Relaxed point defects in Sc3O4F (Cc)

Each is one defect in a periodic cell, named by the atoms that it adds and removes. Nearby atoms may have rearranged, and its site needn't be the most stable one. Unless it was free, the lattice is the bulk crystal's, which may come from another functional.

One interstitial H atom (F10HO40Sc30, charge -1), loosely relaxed in r2SCAN:
81
Lattice="-5.403 8.0487 -0.0176 8.1025 0 6.8359 8.1065 2.6829 -6.7831" pbc="T T T"
O 4.323 8.985 -5.73
Sc 8.858 2.781 -5.25
O 7.169 4.336 -5.169
Sc 5.928 2.774 -4.917
Sc 5.959 8.205 -4.925
F 5.091 6.285 -4.431
O 7.772 7.175 -3.757
O 2.301 9.906 -3.758
Sc 6.836 5.358 -3.373
Sc 1.452 8.042 -3.357
O 5.75 3.563 -2.979
O 0.339 6.254 -3.006
O 5.814 8.897 -2.971
O 8.368 4.49 -2.353
O 2.947 1.831 -2.344
O 2.954 7.189 -2.326
O 8.418 9.817 -2.285
Sc 7.462 2.739 -1.884
Sc 2.062 5.413 -1.859
Sc 7.504 8.064 -1.888
O 0.605 3.763 -1.728
O 11.445 3.758 -1.671
O 6.037 6.427 -1.709
O 0.596 9.138 -1.734
Sc 4.583 2.605 -1.516
Sc -0.815 5.26 -1.522
Sc 10.005 5.267 -1.498
Sc 4.616 7.939 -1.529
F 3.83 4.567 -1.132
F -1.666 7.205 -1.058
F 9.173 1.828 -1.046
F 9.18 7.178 -0.998
O 0.913 0.846 -0.411
O 0.899 6.299 -0.404
O 6.341 3.541 -0.338
O 11.751 6.233 -0.318
O 6.36 8.897 -0.34
Sc 0.061 8.108 0.034
Sc 10.894 2.696 0.073
Sc 5.483 5.376 0.065
Sc 10.925 8.117 0.098
Sc 0.236 2.74 0.16
O 4.352 1.831 0.415
O -0.973 4.52 0.413
O 9.8 4.496 0.432
O 4.395 7.182 0.402
O 9.802 9.869 0.44
O 1.837 3.92 0.773
O 1.586 8.954 1.048
O 12.373 3.546 1.118
O 7.006 6.24 1.074
Sc 6.061 2.671 1.536
Sc 11.526 5.33 1.536
Sc 0.747 5.417 1.475
Sc 6.113 8.002 1.508
O 10.066 1.633 1.706
H 1.263 2.019 1.687
O 4.656 4.302 1.691
O -0.686 7.008 1.692
O 10.076 6.997 1.717
Sc 3.072 2.73 1.842
Sc 8.649 5.486 1.913
Sc 3.231 8.195 1.867
F 2.623 0.585 2.388
F 7.795 3.556 2.368
F 2.408 6.296 2.387
F 7.8 8.88 2.386
O 4.988 7.198 3.045
O 5.044 1.833 3.102
O 10.389 4.54 3.089
Sc 4.115 5.341 3.426
Sc 9.529 2.691 3.484
Sc -1.169 8.031 3.491
O 8.448 0.894 3.807
O 3.015 3.539 3.781
O 5.632 4.523 4.478
Sc 4.787 2.744 4.928
Sc 4.759 8.094 4.888
O 3.316 6.444 5.091
Sc 1.906 7.995 5.322
F 6.485 1.881 5.768

One interstitial H atom (F24HO96Sc72, charge +1), relaxed in r2SCAN:
193
Lattice="-8.1065 -8.0487 6.7831 8.1065 -8.0487 -6.7831 5.399 0 13.6365" pbc="T T T"
Sc 5.956 -7.974 -4.934
O 7.719 -8.904 -3.739
O 5.767 -7.176 -3.002
O 2.96 -3.593 -2.378
O 2.97 -8.91 -2.344
Sc 7.489 -8.012 -1.882
O 6.028 -9.659 -1.713
Sc 4.608 -8.142 -1.519
F 3.796 -6.183 -1.054
F 3.779 -11.582 -1.049
F 9.185 -8.901 -1.03
O 0.965 -9.88 -0.376
O 0.969 -4.525 -0.355
O 6.369 -7.184 -0.342
Sc 0.119 -13.418 0.018
Sc 5.508 -10.711 0.049
Sc 0.104 -8.036 0.033
Sc 0.114 -2.681 0.038
Sc 5.537 -5.339 0.061
O 4.417 -8.917 0.407
O 4.532 -3.449 0.366
O 1.632 -12.556 1.038
O 1.621 -7.183 1.049
O 1.639 -1.815 1.046
O 7.02 -9.859 1.075
Sc 0.759 -10.783 1.446
Sc 6.138 -8.092 1.512
Sc 0.736 -5.42 1.501
O -0.726 -14.5 1.656
O 4.678 -11.797 1.691
O -0.709 -9.128 1.681
O 4.679 -6.411 1.681
O -0.715 -3.76 1.677
Sc -2.125 -10.637 1.824
Sc 3.257 -13.309 1.901
Sc 3.263 -7.94 1.876
Sc -2.144 -5.271 1.866
Sc 3.276 -2.563 1.872
F 2.422 -9.872 2.349
F 2.457 -4.501 2.305
F 7.828 -7.198 2.376
O -0.365 -11.629 2.982
O 5.009 -8.889 3.059
O -0.381 -6.226 3.059
O 5.014 -3.541 3.077
Sc -1.247 -13.479 3.398
Sc -1.234 -8.062 3.448
Sc -1.244 -2.698 3.434
Sc 4.159 -10.738 3.455
Sc 9.565 -8.06 3.477
Sc 4.145 -5.39 3.466
O 3.06 -12.533 3.815
O -2.307 -9.886 3.818
O 8.471 -9.851 3.831
O 3.057 -7.166 3.803
O -2.335 -4.495 3.795
O 3.072 -1.806 3.799
O 0.266 -14.291 4.447
O -5.123 -6.248 4.446
O 5.672 -11.598 4.471
O 0.263 -8.946 4.479
O 11.079 -8.913 4.498
O 5.662 -6.234 4.485
O 0.266 -3.554 4.459
Sc -0.58 -10.776 4.757
Sc 4.79 -13.36 4.92
Sc 4.788 -8.005 4.919
Sc -0.618 -5.315 4.909
Sc 4.78 -2.637 4.94
O 3.338 -15.036 5.095
O -2.036 -12.329 5.065
O 3.321 -9.665 5.091
O -2.078 -6.995 5.09
O 8.731 -6.981 5.109
O 3.316 -4.299 5.087
Sc -3.539 -10.89 5.165
Sc 1.912 -13.536 5.285
Sc 7.316 -10.838 5.301
Sc 12.726 -8.165 5.319
Sc 1.913 -8.149 5.276
Sc -3.492 -5.455 5.254
Sc 7.312 -5.472 5.304
Sc 1.903 -2.782 5.282
F 1.068 -11.607 5.743
F -4.264 -8.945 5.724
F 6.474 -8.909 5.773
F 1.066 -6.227 5.761
F 6.48 -3.539 5.772
O -7.13 -7.215 6.428
O 3.656 -12.564 6.462
O 9.066 -9.885 6.481
O 3.638 -7.213 6.459
O -1.745 -4.515 6.452
O 3.658 -1.835 6.462
O -1.384 -9.769 6.576
H -0.518 -9.317 6.651
Sc 2.79 -10.726 6.852
Sc -2.654 -7.961 6.886
Sc 8.21 -8.042 6.87
Sc 2.797 -5.352 6.854
O 1.714 -14.298 7.211
O 7.112 -11.62 7.225
O 1.639 -8.934 7.199
O 7.113 -6.252 7.227
O -3.697 -6.24 7.197
O 1.708 -3.56 7.21
O -1.078 -12.545 7.893
O 4.297 -9.867 7.877
O -1.089 -7.166 7.871
O 9.721 -7.185 7.896
O 4.316 -4.5 7.867
Sc 3.438 -13.462 8.318
Sc 8.832 -10.788 8.328
Sc -7.369 -8.105 8.281
Sc 3.425 -8.099 8.316
Sc -1.959 -5.38 8.32
Sc 8.83 -5.419 8.335
Sc 3.43 -2.736 8.317
Sc -1.944 -10.808 8.415
O 1.971 -11.797 8.491
O -3.392 -9.113 8.474
O 7.372 -9.125 8.502
O 1.979 -6.424 8.501
O 7.369 -3.758 8.505
O 1.979 -1.065 8.493
Sc 0.572 -13.323 8.7
Sc 5.951 -10.637 8.688
Sc 0.564 -7.907 8.732
Sc 5.953 -5.275 8.695
Sc 0.558 -2.57 8.686
F -5.67 -7.203 9.136
F 5.13 -12.568 9.177
F -0.271 -9.85 9.198
F 10.528 -9.893 9.187
F 5.113 -7.204 9.166
F -0.269 -4.501 9.168
F 5.12 -1.828 9.177
O -3.092 -6.212 9.845
O 2.307 -14.259 9.862
O 7.718 -11.589 9.876
O 2.303 -8.885 9.863
O 7.702 -6.228 9.873
O 2.317 -3.525 9.867
Sc 6.868 -13.437 10.273
Sc 1.464 -10.742 10.261
Sc -3.942 -8.06 10.257
Sc 6.85 -8.075 10.259
Sc 1.468 -5.361 10.272
Sc 6.83 -2.707 10.259
O 0.359 -12.528 10.617
O 5.762 -9.863 10.615
O 0.36 -7.15 10.638
O 5.752 -4.499 10.627
O 2.97 -11.607 11.272
O -2.428 -8.931 11.262
O 2.968 -6.235 11.289
Sc 2.083 -13.37 11.722
Sc 7.491 -10.686 11.715
Sc 2.083 -8 11.73
Sc 7.459 -5.358 11.727
Sc 2.087 -2.628 11.722
O 6.038 -12.355 11.904
O 0.632 -9.665 11.901
O 6.018 -6.99 11.904
O 0.633 -4.297 11.898
O 6.041 -1.632 11.911
Sc 4.614 -10.842 12.081
Sc -0.792 -8.158 12.101
Sc 4.6 -5.467 12.109
F 3.783 -14.28 12.565
F 3.773 -8.917 12.578
F -1.632 -6.226 12.562
F 3.777 -3.538 12.58
O 0.962 -12.57 13.269
O 0.963 -7.207 13.276
Sc -5.298 -8.037 13.65
Sc 0.106 -10.726 13.659
Sc 0.106 -5.36 13.656
O 4.417 -11.617 14.008
O -0.99 -8.936 14.022
O 4.414 -6.25 14.037
O 4.42 -0.893 14.029
O 1.622 -9.872 14.687
O -3.784 -7.18 14.668
O 1.617 -4.507 14.682
Sc 0.732 -8.103 15.124
O -0.72 -6.443 15.297
Sc -2.145 -7.948 15.489
F 2.417 -12.551 15.984
F 2.432 -7.211 15.986
O -0.379 -8.921 16.674
O -2.324 -7.185 17.42
Sc -0.608 -8.017 18.517

One interstitial H atom (F24HO96Sc72, atomic moments summing to 0.6 μB), relaxed in r2SCAN:
193
Lattice="-8.1065 -8.0487 6.7831 8.1065 -8.0487 -6.7831 5.399 0 13.6365" pbc="T T T"
Sc 5.969 -7.943 -4.915
O 7.722 -8.896 -3.736
O 5.772 -7.169 -2.987
O 2.985 -8.925 -2.331
O 2.996 -3.55 -2.34
Sc 7.493 -7.998 -1.886
O 6.04 -9.666 -1.708
Sc 4.622 -8.155 -1.511
F 3.786 -11.589 -1.041
F 9.182 -8.904 -1.026
F 3.789 -6.224 -1.041
O 0.968 -15.249 -0.35
O 0.967 -9.884 -0.355
O 6.373 -7.203 -0.335
O 0.973 -4.522 -0.347
Sc 0.111 -13.403 0.039
Sc 0.112 -8.037 0.033
Sc 0.12 -2.671 0.037
Sc 5.518 -10.721 0.055
Sc 5.519 -5.356 0.055
O 4.423 -8.93 0.415
O 4.424 -3.565 0.415
O 1.624 -12.546 1.061
O 7.028 -9.866 1.079
O 1.627 -7.184 1.054
O 1.628 -1.814 1.063
Sc 0.737 -10.779 1.497
Sc 6.142 -8.1 1.516
Sc 0.742 -5.418 1.502
O -0.719 -14.481 1.675
O 4.687 -11.799 1.692
O -0.719 -9.114 1.671
O 4.687 -6.434 1.692
O -0.715 -3.748 1.672
Sc 3.265 -13.31 1.885
Sc -2.138 -10.627 1.867
Sc 3.267 -7.945 1.886
Sc -2.134 -5.26 1.865
Sc 3.268 -2.581 1.887
F 2.43 -9.875 2.357
F 7.832 -7.197 2.375
F 2.433 -4.511 2.356
O -0.386 -11.578 3.044
O -0.383 -6.213 3.047
O 5.019 -8.896 3.064
O 5.018 -3.531 3.066
Sc -1.241 -13.425 3.436
Sc -1.238 -8.059 3.435
Sc -1.239 -2.694 3.435
Sc 4.164 -10.743 3.454
Sc 9.566 -8.06 3.476
Sc 4.165 -5.379 3.454
O 3.067 -12.534 3.812
O -2.33 -9.85 3.795
O 8.471 -9.852 3.83
O 3.068 -7.169 3.811
O -2.332 -4.486 3.794
O 3.066 -1.805 3.812
O -5.13 -6.231 4.447
O 0.271 -14.282 4.459
O 5.673 -11.598 4.481
O 0.274 -8.915 4.459
O 11.078 -8.917 4.497
O 5.674 -6.232 4.482
O 0.271 -3.55 4.46
Sc 4.786 -13.366 4.914
Sc -0.611 -10.681 4.896
Sc 4.789 -7.999 4.915
Sc -0.613 -5.316 4.898
Sc 4.786 -2.639 4.92
O 3.331 -15.033 5.091
O -2.064 -12.348 5.076
O 3.333 -9.666 5.091
O -2.067 -6.983 5.075
O 8.735 -6.984 5.113
O 3.325 -4.302 5.086
Sc 1.912 -13.522 5.285
Sc -3.48 -10.832 5.274
Sc 7.313 -10.832 5.308
Sc 1.915 -8.153 5.286
Sc 12.722 -8.155 5.323
Sc -3.486 -5.47 5.268
Sc 7.315 -5.469 5.312
Sc 1.91 -2.786 5.285
F -4.32 -8.902 5.741
F 1.077 -11.59 5.753
F 6.48 -8.901 5.779
F 1.079 -6.221 5.76
F 6.487 -3.533 5.765
O -1.732 -9.884 6.448
O -1.735 -4.518 6.447
O 3.663 -12.573 6.463
O 9.07 -9.885 6.48
O 3.663 -7.202 6.463
O 3.659 -1.832 6.461
Sc -2.587 -8.037 6.839
Sc 2.81 -10.727 6.85
Sc 8.215 -8.037 6.879
Sc 2.816 -5.352 6.852
O 1.714 -14.296 7.213
O 7.119 -11.612 7.233
O 1.718 -8.932 7.214
O -3.685 -6.246 7.196
O 7.121 -6.243 7.237
O 1.717 -3.565 7.213
O 4.354 -4.466 7.82
O -1.079 -12.549 7.864
O 4.32 -9.88 7.877
O -1.075 -7.181 7.862
O 9.726 -7.181 7.899
Sc 3.437 -13.465 8.319
Sc -1.965 -10.783 8.3
Sc 8.844 -10.783 8.334
Sc -7.369 -8.099 8.284
Sc 3.438 -8.113 8.309
Sc -1.967 -5.417 8.298
Sc 8.835 -5.414 8.333
Sc 3.437 -2.726 8.311
O 1.978 -11.802 8.491
O -3.42 -9.116 8.475
O 7.403 -9.125 8.515
O 1.986 -6.433 8.502
O 7.381 -3.755 8.511
O 1.981 -1.067 8.493
Sc 0.561 -13.316 8.689
Sc 5.969 -10.626 8.708
Sc 0.564 -7.948 8.69
Sc 5.95 -5.27 8.723
Sc 0.563 -2.58 8.687
F 5.203 -7.29 9.094
F -5.677 -7.192 9.141
F 5.13 -12.559 9.176
F -0.272 -9.878 9.155
F 10.535 -9.876 9.189
F -0.277 -4.512 9.159
F 5.128 -1.829 9.183
O -3.09 -6.216 9.846
O 2.314 -14.263 9.866
O 7.721 -11.583 9.884
O 2.318 -8.895 9.871
O 7.72 -6.213 9.888
H 3.94 -5.517 9.855
O 2.309 -3.534 9.862
Sc -3.945 -8.064 10.238
Sc 6.864 -13.427 10.275
Sc 1.459 -10.748 10.253
Sc 6.88 -8.067 10.276
Sc 1.44 -5.38 10.269
Sc 6.883 -2.688 10.272
O 0.366 -12.537 10.615
O 5.776 -9.856 10.635
O 0.355 -7.174 10.615
O 5.819 -4.458 10.661
O 2.97 -11.599 11.28
O -2.437 -8.92 11.265
O 2.91 -6.224 11.387
Sc 2.083 -13.366 11.72
Sc 7.492 -10.689 11.738
Sc 2.066 -8.026 11.734
Sc 7.502 -5.309 11.739
Sc 2.083 -2.632 11.716
O 6.034 -12.351 11.912
O 0.621 -9.669 11.893
O 6.019 -6.981 11.897
O 0.619 -4.296 11.891
O 6.042 -1.613 11.913
Sc 4.615 -10.838 12.102
Sc -0.802 -8.154 12.094
Sc 4.625 -5.462 12.108
F 3.777 -14.272 12.576
F 3.777 -8.909 12.575
F -1.632 -6.22 12.558
F 3.784 -3.531 12.568
O 0.961 -12.564 13.265
O 0.943 -7.21 13.269
Sc -5.298 -8.036 13.639
Sc 0.102 -10.722 13.661
Sc 0.105 -5.355 13.658
O 4.416 -11.611 14.03
O -0.997 -8.933 14.021
O 4.426 -6.243 14.033
O 4.419 -0.881 14.033
O 1.618 -9.864 14.679
O -3.786 -7.183 14.664
O 1.622 -4.502 14.675
Sc 0.731 -8.097 15.12
O -0.727 -6.432 15.294
Sc -2.145 -7.945 15.494
F 2.424 -12.559 15.972
F 2.428 -7.191 15.971
O -0.383 -8.887 16.67
O -2.338 -7.167 17.419
Sc -0.615 -7.997 18.524
